Relaxed structures from a DFT study of CH2NH2 adsorbed on Si-terminated C54-TiSi2(111)

They can include metastable forms and reference structures, such as a clean host or a free molecule. Learned potentials proposed many of the starting structures, and made any amorphous part.

A slab (CH4NSi48Ti24), relaxed in rev-vdW-DF2 with the first 30 atoms held:
78
Lattice="11.8869 0 0 -3.2621 11.4608 0 0 0 22.5" pbc="T T F"
Si 0.07 2.651 6
Si 6.014 2.651 6
Si 2.945 6.471 6
Si 8.889 6.471 6
Si -0.123 10.292 6
Si 5.82 10.292 6
Si 3.042 1.896 6.934
Si 8.986 1.896 6.934
Si -0.026 5.716 6.934
Si 5.917 5.716 6.934
Si 2.849 9.536 6.934
Si 8.792 9.536 6.934
Ti 5.072 0.384 7.256
Ti 11.016 0.384 7.256
Ti 2.004 4.204 7.256
Ti 7.947 4.204 7.256
Ti -1.065 8.024 7.256
Ti 4.879 8.024 7.256
Ti -0.968 3.448 8.19
Ti 4.975 3.448 8.19
Ti 1.907 7.269 8.19
Ti 7.85 7.269 8.19
Ti -1.162 11.089 8.19
Ti 4.782 11.089 8.19
Si 1.062 1.936 8.512
Si 7.005 1.936 8.512
Si 3.937 5.757 8.512
Si 9.88 5.757 8.512
Si 0.868 9.577 8.512
Si 6.812 9.577 8.512
Si 3.993 1.202 9.444
Si 9.949 1.217 9.456
Si 0.93 5.026 9.463
Si 6.855 5.029 9.453
Si -2.137 8.839 9.457
Si 3.803 8.849 9.455
Si 2.929 3.45 9.723
Si -0.141 7.266 9.726
Si 5.792 7.277 9.727
Si 2.727 11.091 9.713
Si 8.672 11.085 9.731
Si 8.852 3.461 9.754
Si -0.031 2.707 10.548
Si 2.827 6.522 10.544
Si 8.757 6.492 10.536
Si -0.257 10.326 10.548
Si 5.699 10.333 10.543
Si 5.9 2.726 10.611
Ti 2.01 1.186 11.124
Ti 7.939 1.188 11.11
Ti -1.076 5.002 11.136
Ti 4.861 5.011 11.107
Ti 1.798 8.818 11.122
Ti 7.746 8.821 11.116
Ti 4.903 0.387 11.862
Ti 10.886 0.433 11.899
Ti 1.905 4.239 11.908
Ti -1.181 8.092 11.883
Ti 4.728 8.091 11.899
Ti 7.792 4.241 12.028
Si 9.794 2.734 12.207
Si 3.972 2.751 12.246
Si 6.69 6.59 12.227
Si 3.626 10.383 12.246
Si 0.759 6.55 12.256
Si -2.31 10.387 12.254
Si 0.239 2.576 12.909
Si 3.095 6.414 12.906
Si 9.015 6.539 12.881
Si 0.02 10.23 12.922
Si 5.962 10.244 12.907
Si 6.261 2.167 13.018
N 7.557 4.077 14.331
H 6.869 4.81 14.53
C 6.994 2.747 14.697
H 7.817 2.06 14.947
H 8.4 4.311 14.867
H 6.299 2.795 15.55

A slab (CH4NSi48Ti24), relaxed in rev-vdW-DF2 with the first 30 atoms held:
78
Lattice="11.8869 0 0 -3.2621 11.4608 0 0 0 22.5" pbc="T T F"
Si 0.07 2.651 6
Si 6.014 2.651 6
Si 2.945 6.471 6
Si 8.889 6.471 6
Si -0.123 10.292 6
Si 5.82 10.292 6
Si 3.042 1.896 6.934
Si 8.986 1.896 6.934
Si -0.026 5.716 6.934
Si 5.917 5.716 6.934
Si 2.849 9.536 6.934
Si 8.792 9.536 6.934
Ti 5.072 0.384 7.256
Ti 11.016 0.384 7.256
Ti 2.004 4.204 7.256
Ti 7.947 4.204 7.256
Ti -1.065 8.024 7.256
Ti 4.879 8.024 7.256
Ti -0.968 3.448 8.19
Ti 4.975 3.448 8.19
Ti 1.907 7.269 8.19
Ti 7.85 7.269 8.19
Ti -1.162 11.089 8.19
Ti 4.782 11.089 8.19
Si 1.062 1.936 8.512
Si 7.005 1.936 8.512
Si 3.937 5.757 8.512
Si 9.88 5.757 8.512
Si 0.868 9.577 8.512
Si 6.812 9.577 8.512
Si 0.924 5.022 9.443
Si 3.997 1.209 9.455
Si 9.943 1.199 9.457
Si 6.881 5.038 9.456
Si -2.138 8.846 9.463
Si 3.786 8.85 9.452
Si 8.866 3.445 9.731
Si 2.92 3.451 9.714
Si -0.14 7.271 9.723
Si 2.723 11.098 9.727
Si 8.678 11.086 9.726
Si 5.784 7.281 9.753
Si -0.063 2.686 10.548
Si 5.892 2.693 10.543
Si 8.787 6.527 10.548
Si -0.242 10.343 10.544
Si 5.689 10.313 10.536
Si 2.832 6.547 10.611
Ti 1.991 1.177 11.122
Ti 7.939 1.182 11.116
Ti -1.058 5.007 11.124
Ti 4.871 5.008 11.11
Ti 1.793 8.831 11.107
Ti 7.743 8.823 11.135
Ti 4.921 0.451 11.899
Ti 10.899 0.452 11.882
Ti 1.835 4.207 11.862
Ti 7.818 4.254 11.899
Ti -1.164 8.06 11.908
Ti 4.724 8.062 12.027
Si 3.819 2.743 12.246
Si 0.904 6.572 12.246
Si 6.726 6.555 12.208
Si 3.623 10.412 12.225
Si 9.77 2.747 12.254
Si -2.309 10.37 12.256
Si 0.213 2.59 12.922
Si 6.155 2.605 12.907
Si 9.057 6.397 12.909
Si 0.027 10.234 12.906
Si 5.948 10.357 12.881
Si 3.193 5.988 13.018
N 4.487 7.901 14.328
H 3.801 8.636 14.525
C 3.919 6.574 14.698
H 5.329 8.135 14.866
H 4.741 5.887 14.958
H 3.221 6.629 15.548

A slab (CH4NSi48Ti24), relaxed in rev-vdW-DF2 with the first 30 atoms held:
78
Lattice="11.8869 0 0 -3.2621 11.4608 0 0 0 22.5" pbc="T T F"
Si 0.07 2.651 6
Si 6.014 2.651 6
Si 2.945 6.471 6
Si 8.889 6.471 6
Si -0.123 10.292 6
Si 5.82 10.292 6
Si 3.042 1.896 6.934
Si 8.986 1.896 6.934
Si -0.026 5.716 6.934
Si 5.917 5.716 6.934
Si 2.849 9.536 6.934
Si 8.792 9.536 6.934
Ti 5.072 0.384 7.256
Ti 11.016 0.384 7.256
Ti 2.004 4.204 7.256
Ti 7.947 4.204 7.256
Ti -1.065 8.024 7.256
Ti 4.879 8.024 7.256
Ti -0.968 3.448 8.19
Ti 4.975 3.448 8.19
Ti 1.907 7.269 8.19
Ti 7.85 7.269 8.19
Ti -1.162 11.089 8.19
Ti 4.782 11.089 8.19
Si 1.062 1.936 8.512
Si 7.005 1.936 8.512
Si 3.937 5.757 8.512
Si 9.88 5.757 8.512
Si 0.868 9.577 8.512
Si 6.812 9.577 8.512
Si 9.933 1.204 9.45
Si 3.795 8.87 9.45
Si 4 1.207 9.457
Si 0.936 5.029 9.458
Si 6.865 5.039 9.456
Si -2.134 8.853 9.455
Si 2.92 3.441 9.726
Si 8.862 3.452 9.727
Si -0.143 7.275 9.736
Si 5.779 7.296 9.745
Si 2.732 11.101 9.723
Si 8.672 11.088 9.732
Si -0.054 2.686 10.54
Si 5.894 2.701 10.544
Si 2.843 6.547 10.515
Si 8.796 6.535 10.548
Si -0.233 10.333 10.541
Si 5.69 10.351 10.605
Ti 2 1.171 11.123
Ti 7.931 1.194 11.084
Ti -1.072 4.99 11.114
Ti 4.863 4.996 11.13
Ti 1.816 8.831 11.146
Ti 7.75 8.831 11.115
Ti 4.969 0.417 11.904
Ti 10.856 0.432 11.893
Ti 1.845 4.226 11.89
Ti 7.82 4.252 11.905
Ti -1.212 8.087 11.898
Si 6.753 6.549 12.146
Ti 4.757 8.055 12.063
Si 3.831 2.722 12.239
Si 9.764 2.736 12.248
Si 0.716 6.551 12.257
Si -2.337 10.386 12.287
Si 3.795 10.426 12.27
Si 3.028 6.317 12.845
Si 0.206 2.56 12.903
Si 6.168 2.591 12.905
Si 9.07 6.375 12.915
Si 0.005 10.255 12.899
Si 6.144 10.208 13.102
N 5.033 8.115 14.371
H 4.129 8.469 14.699
H 7.07 8.568 14.743
C 6.106 9.096 14.689
H 5.179 7.212 14.836
H 5.934 9.62 15.644

A slab (CH4NSi48Ti24), relaxed in rev-vdW-DF2 with the first 30 atoms held:
78
Lattice="11.8869 0 0 -3.2621 11.4608 0 0 0 22.5" pbc="T T F"
Si 0.07 2.651 6
Si 6.014 2.651 6
Si 2.945 6.471 6
Si 8.889 6.471 6
Si -0.123 10.292 6
Si 5.82 10.292 6
Si 3.042 1.896 6.934
Si 8.986 1.896 6.934
Si -0.026 5.716 6.934
Si 5.917 5.716 6.934
Si 2.849 9.536 6.934
Si 8.792 9.536 6.934
Ti 5.072 0.384 7.256
Ti 11.016 0.384 7.256
Ti 2.004 4.204 7.256
Ti 7.947 4.204 7.256
Ti -1.065 8.024 7.256
Ti 4.879 8.024 7.256
Ti -0.968 3.448 8.19
Ti 4.975 3.448 8.19
Ti 1.907 7.269 8.19
Ti 7.85 7.269 8.19
Ti -1.162 11.089 8.19
Ti 4.782 11.089 8.19
Si 1.062 1.936 8.512
Si 7.005 1.936 8.512
Si 3.937 5.757 8.512
Si 9.88 5.757 8.512
Si 0.868 9.577 8.512
Si 6.812 9.577 8.512
Si -2.153 8.866 9.432
Si 4.002 1.205 9.463
Si 9.931 1.212 9.45
Si 0.941 5.029 9.464
Si 6.874 5.025 9.462
Si 3.796 8.836 9.481
Si 2.932 3.449 9.741
Si 8.858 3.453 9.725
Si -0.166 7.268 9.738
Si 5.808 7.275 9.736
Si 2.726 11.09 9.743
Si 8.669 11.108 9.727
Si -0.044 2.693 10.544
Si 5.894 2.708 10.545
Si 2.847 6.497 10.489
Si -0.252 10.328 10.53
Si 5.698 10.352 10.537
Si 8.755 6.552 10.585
Ti 1.998 1.181 11.127
Ti 7.932 1.186 11.127
Ti -1.072 5.002 11.067
Ti 7.732 8.855 11.07
Ti 4.883 5.014 11.166
Ti 1.765 8.767 11.209
Ti 4.934 0.442 11.908
Ti 10.858 0.454 11.893
Ti 1.852 4.275 11.889
Ti 7.836 4.271 11.906
Ti -1.286 8.104 11.862
Ti 4.795 8.072 11.909
Si 9.771 2.748 12.235
Si 3.618 10.366 12.245
Si 3.81 2.752 12.262
Si 6.862 6.606 12.273
Si -2.35 10.402 12.262
Si 0.507 6.414 12.727
Si 2.928 6.551 12.808
Si 0.228 2.587 12.907
Si 6.152 2.618 12.904
Si -0.01 10.234 12.882
Si 5.97 10.236 12.897
Si 9.312 6.195 13.028
H -1.24 4.609 14.505
C -0.111 6.361 14.607
N -1.409 5.616 14.651
H -0.293 7.375 14.991
H 0.63 5.866 15.255
H 9.997 5.724 15.553
